Relaxed crystal structures

Ba2Pd (Fd-3m), relaxed in r2SCAN:
{"group": "Fd-3m", "origin": 2, "cell": {"a": 13.044}, "sites": [["Pd", "16c", 0, 0, 0], ["Ba", "32e", 0.2429, 0.2429, 0.2429]]}

BaPd (Fm-3m), relaxed in r2SCAN:
{"group": "Fm-3m", "cell": {"a": 6.455}, "sites": [["Ba", "4a", 0, 0, 0], ["Pd", "4b", 0.5, 0.5, 0.5]]}

Ba3Pd2 (P-3m1), relaxed in r2SCAN:
{"group": "P-3m1", "cell": {"a": 4.602, "c": 11.28}, "sites": [["Ba", "1a", 0, 0, 0], ["Pd", "2d", "1/3", "2/3", 0.1699], ["Ba", "2d", "1/3", "2/3", 0.6853]]}

Ba2Pd (P63/mmc), relaxed in r2SCAN:
{"group": "P6_3/mmc", "cell": {"a": 4.471, "c": 15.771}, "sites": [["Pd", "2c", "1/3", "2/3", 0.25], ["Ba", "4f", "1/3", "2/3", 0.6295]]}

Ba2Pd (I41/amd), relaxed in r2SCAN:
{"group": "I4_1/amd", "origin": 1, "cell": {"a": 6.386, "c": 13.566}, "sites": [["Pd", "4a", 0, 0, 0], ["Ba", "8e", 0, 0, 0.2334]]}

Ba2Pd (I41/amd), relaxed in PBEsol:
{"group": "I4_1/amd", "origin": 1, "cell": {"a": 6.259, "c": 13.052}, "sites": [["Pd", "4a", 0, 0, 0], ["Ba", "8e", 0, 0, 0.2375]]}

Ba2Pd (P42/mnm), relaxed in PBEsol:
{"group": "P4_2/mnm", "cell": {"a": 7.42, "c": 4.597}, "sites": [["Pd", "2a", 0, 0, 0], ["Ba", "4f", 0.2987, 0.2987, 0]]}

Ba2Pd (P4/mmm), relaxed in PBEsol:
{"group": "P4/mmm", "cell": {"a": 4.484, "c": 6.163}, "sites": [["Pd", "1a", 0, 0, 0], ["Ba", "1c", 0.5, 0.5, 0], ["Ba", "1b", 0, 0, 0.5]]}

Ba2Pd (P42/mnm), relaxed in r2SCAN:
{"group": "P4_2/mnm", "cell": {"a": 7.593, "c": 4.683}, "sites": [["Pd", "2a", 0, 0, 0], ["Ba", "4f", 0.2987, 0.2987, 0]]}
